Relaxed surfaces of Th13N14 (R-3m)

Miller indices refer to the conventional cell with roughly a = 3.7 Å, c = 116.4 Å. A slab's termination, or an adsorbate's site, needn't be the most stable one. Unless it was free, the lattice is the bulk crystal's, which may come from another functional.

A (0001) slab (14 N and 13 Th atoms), relaxed in r2SCAN:
27
Lattice="3.7184 0 0 -1.8592 3.2202 0 0 0 52.721" pbc="T T F"
N 0 0 7.835
Th 0 2.147 8.492
N 1.859 1.073 10.383
Th 0 0 11.64
N 0 2.147 13.06
Th 1.859 1.073 14.622
N 0 0 16.09
Th 0 2.147 17.539
N 1.859 1.073 19
Th 0 0 20.485
N 0 2.147 21.957
Th 1.859 1.073 23.418
N 0 0 24.889
Th 0 2.147 26.361
N 1.859 1.073 27.832
Th 0 0 29.303
N 0 2.147 30.764
Th 1.859 1.073 32.236
N 0 0 33.721
Th 0 2.147 35.182
N 1.859 1.073 36.631
Th 0 0 38.099
N 0 2.147 39.661
Th 1.859 1.073 41.081
N 0 0 42.338
Th 0 2.147 44.229
N 1.859 1.073 44.886

A (0001) slab with N12Th13 beyond the crystal's formula (26 N and 26 Th atoms), relaxed in r2SCAN:
52
Lattice="3.7184 0 0 -1.8592 3.2202 0 0 0 90.371" pbc="T T F"
Th 0 0 8.178
N 0 2.147 9.528
Th 1.859 1.073 11.004
N 0 0 12.482
Th 0 2.147 13.938
N 1.859 1.073 15.415
Th 0 0 16.875
N 0 2.147 18.348
Th 1.859 1.073 19.822
N 0 0 21.292
Th 0 2.147 22.759
N 1.859 1.073 24.229
Th 0 0 25.701
N 0 2.147 27.173
Th 1.859 1.073 28.644
N 0 0 30.104
Th 0 2.147 31.578
N 1.859 1.073 33.063
Th 0 0 34.523
N 0 2.147 35.973
Th 1.859 1.073 37.443
N 0 0 38.999
Th 0 2.147 40.423
N 1.859 1.073 41.684
Th 0 0 43.6
N 0 2.147 44.255
N 0 0 46.116
Th 0 2.147 46.771
N 1.859 1.073 48.687
Th 0 0 49.948
N 0 2.147 51.372
Th 1.859 1.073 52.928
N 0 0 54.398
Th 0 2.147 55.848
N 1.859 1.073 57.308
Th 0 0 58.793
N 0 2.147 60.267
Th 1.859 1.073 61.727
N 0 0 63.198
Th 0 2.147 64.67
N 1.859 1.073 66.142
Th 0 0 67.612
N 0 2.147 69.079
Th 1.859 1.073 70.549
N 0 0 72.023
Th 0 2.147 73.496
N 1.859 1.073 74.956
Th 0 0 76.433
N 0 2.147 77.889
Th 1.859 1.073 79.367
N 0 0 80.843
Th 0 2.147 82.193

A (0001) slab with N2Th2 beyond the crystal's formula (16 N and 15 Th atoms), relaxed in r2SCAN:
31
Lattice="3.7184 0 0 -1.8592 3.2202 0 0 0 57.7498" pbc="T T F"
Th 0 0 7.923
N 0 2.147 8.396
N 0 0 10.239
Th 0 2.147 11.097
N 1.859 1.073 12.734
Th 0 0 14.201
N 0 2.147 15.608
Th 1.859 1.073 17.104
N 0 0 18.592
Th 0 2.147 20.054
N 1.859 1.073 21.52
Th 0 0 22.993
N 0 2.147 24.462
Th 1.859 1.073 25.933
N 0 0 27.41
Th 0 2.147 28.875
N 1.859 1.073 30.34
Th 0 0 31.817
N 0 2.147 33.288
Th 1.859 1.073 34.756
N 0 0 36.229
Th 0 2.147 37.696
N 1.859 1.073 39.158
Th 0 0 40.645
N 0 2.147 42.142
Th 1.859 1.073 43.549
N 0 0 45.016
Th 0 2.147 46.653
N 1.859 1.073 47.511
N 0 2.147 49.354
Th 1.859 1.073 49.826
